Relaxed crystal structures

Mo2AlB2 (Cmmm), relaxed in PBEsol:
{"group": "Cmmm", "cell": {"a": 3.06, "b": 11.47, "c": 3.117}, "sites": [["Mo", "4j", 0, 0.3564, 0.5], ["Al", "2a", 0, 0, 0], ["B", "4i", 0, 0.2071, 0]]}

WMo2B2 (Pmmn), relaxed in r2SCAN:
{"group": "Pmmn", "origin": 2, "cell": {"a": 3.117, "b": 3.157, "c": 11.624}, "sites": [["Mo", "2a", 0.25, 0.25, 0.0776], ["Mo", "2b", 0.25, 0.75, 0.7112], ["W", "2b", 0.25, 0.75, 0.4361], ["B", "2a", 0.25, 0.25, 0.8626], ["B", "2b", 0.25, 0.75, 0.2244]]}

Ta2WB2 (Pmmn), relaxed in r2SCAN:
{"group": "Pmmn", "origin": 2, "cell": {"a": 3.164, "b": 3.262, "c": 11.789}, "sites": [["Ta", "2a", 0.25, 0.25, 0.0766], ["Ta", "2b", 0.25, 0.75, 0.7075], ["W", "2b", 0.25, 0.75, 0.4374], ["B", "2a", 0.25, 0.25, 0.8609], ["B", "2b", 0.25, 0.75, 0.2281]]}

V2GaB2 (Cmmm), relaxed in PBEsol:
{"group": "Cmmm", "cell": {"a": 2.99, "b": 10.859, "c": 3.063}, "sites": [["V", "4j", 0, 0.3547, 0.5], ["Ga", "2a", 0, 0, 0], ["B", "4i", 0, 0.2092, 0]]}

V2ReB2 (Pmmn), relaxed in r2SCAN:
{"group": "Pmmn", "origin": 2, "cell": {"a": 2.978, "b": 3.033, "c": 11.198}, "sites": [["V", "2a", 0.25, 0.25, 0.0739], ["V", "2b", 0.25, 0.75, 0.7163], ["Re", "2b", 0.25, 0.75, 0.4282], ["B", "2a", 0.25, 0.25, 0.8667], ["B", "2b", 0.25, 0.75, 0.2223]]}

V2RuB2 (Pmmn), relaxed in PBEsol:
{"group": "Pmmn", "origin": 2, "cell": {"a": 2.938, "b": 2.988, "c": 11.178}, "sites": [["V", "2a", 0.25, 0.25, 0.0736], ["V", "2b", 0.25, 0.75, 0.7153], ["Ru", "2b", 0.25, 0.75, 0.4214], ["B", "2a", 0.25, 0.25, 0.8661], ["B", "2b", 0.25, 0.75, 0.2217]]}

V2OsB2 (Pmmn), relaxed in r2SCAN:
{"group": "Pmmn", "origin": 2, "cell": {"a": 2.95, "b": 3.003, "c": 11.284}, "sites": [["V", "2a", 0.25, 0.25, 0.0734], ["V", "2b", 0.25, 0.75, 0.7183], ["Os", "2b", 0.25, 0.75, 0.4207], ["B", "2a", 0.25, 0.25, 0.8671], ["B", "2b", 0.25, 0.75, 0.2209]]}

V2OsB2 (Pmmn), relaxed in r2SCAN:
{"group": "Pmmn", "origin": 2, "cell": {"a": 2.956, "b": 3.01, "c": 22.429}, "sites": [["V", "2a", 0.25, 0.25, 0.0371], ["V", "2b", 0.25, 0.75, 0.8582], ["V", "2b", 0.25, 0.75, 0.7138], ["V", "2a", 0.25, 0.25, 0.3902], ["Os", "2b", 0.25, 0.75, 0.2136], ["Os", "2a", 0.25, 0.25, 0.5393], ["B", "2a", 0.25, 0.25, 0.9331], ["B", "2b", 0.25, 0.75, 0.1109], ["B", "2b", 0.25, 0.75, 0.3166], ["B", "2a", 0.25, 0.25, 0.6398]]}

Ta2OsB2 (Pmmn), relaxed in PBEsol:
{"group": "Pmmn", "origin": 2, "cell": {"a": 3.107, "b": 3.237, "c": 11.672}, "sites": [["Ta", "2a", 0.25, 0.25, 0.0783], ["Ta", "2b", 0.25, 0.75, 0.7037], ["Os", "2b", 0.25, 0.75, 0.4275], ["B", "2a", 0.25, 0.25, 0.8573], ["B", "2b", 0.25, 0.75, 0.2286]]}

Ta2ReB2 (Pmmn), relaxed in PBEsol:
{"group": "Pmmn", "origin": 2, "cell": {"a": 3.129, "b": 3.228, "c": 11.67}, "sites": [["Ta", "2a", 0.25, 0.25, 0.0781], ["Ta", "2b", 0.25, 0.75, 0.7053], ["Re", "2b", 0.25, 0.75, 0.435], ["B", "2a", 0.25, 0.25, 0.8582], ["B", "2b", 0.25, 0.75, 0.2302]]}

V2OsB2 (Cmmm), no spin, relaxed in r2SCAN:
{"group": "Cmmm", "cell": {"a": 2.933, "b": 34.247, "c": 2.983}, "sites": [["Os", "2a", 0, 0, 0], ["Os", "4j", 0, 0.4484, 0.5], ["V", "4i", 0, 0.0984, 0], ["V", "4i", 0, 0.3328, 0], ["V", "4j", 0, 0.2154, 0.5], ["B", "4j", 0, 0.3818, 0.5], ["B", "4j", 0, 0.1474, 0.5], ["B", "4i", 0, 0.2646, 0]]}

Ta2TcB2 (Pmmn), relaxed in r2SCAN:
{"group": "Pmmn", "origin": 2, "cell": {"a": 3.134, "b": 3.245, "c": 23.313}, "sites": [["Ta", "2a", 0.25, 0.25, 0.0392], ["Ta", "2b", 0.25, 0.75, 0.8513], ["Ta", "2b", 0.25, 0.75, 0.7119], ["Ta", "2a", 0.25, 0.25, 0.3986], ["Tc", "2b", 0.25, 0.75, 0.2184], ["Tc", "2a", 0.25, 0.25, 0.533], ["B", "2a", 0.25, 0.25, 0.9286], ["B", "2b", 0.25, 0.75, 0.1148], ["B", "2b", 0.25, 0.75, 0.3217], ["B", "2a", 0.25, 0.25, 0.6348]]}

Ta2TcB2 (Cmmm), relaxed in r2SCAN:
{"group": "Cmmm", "cell": {"a": 3.119, "b": 11.646, "c": 3.258}, "sites": [["Ta", "4j", 0, 0.3606, 0.5], ["Tc", "2a", 0, 0, 0], ["B", "4i", 0, 0.2073, 0]]}

Ta2TcB2 (Pnnm), relaxed in r2SCAN:
{"group": "Pnnm", "cell": {"a": 7.539, "b": 9.865, "c": 3.19}, "sites": [["Ta", "4g", 0.0807, 0.1385, 0], ["Ta", "4g", 0.3274, 0.8764, 0], ["Tc", "4g", 0.1294, 0.6091, 0], ["B", "4g", 0.3735, 0.2696, 0], ["B", "4g", 0.3839, 0.4616, 0]]}
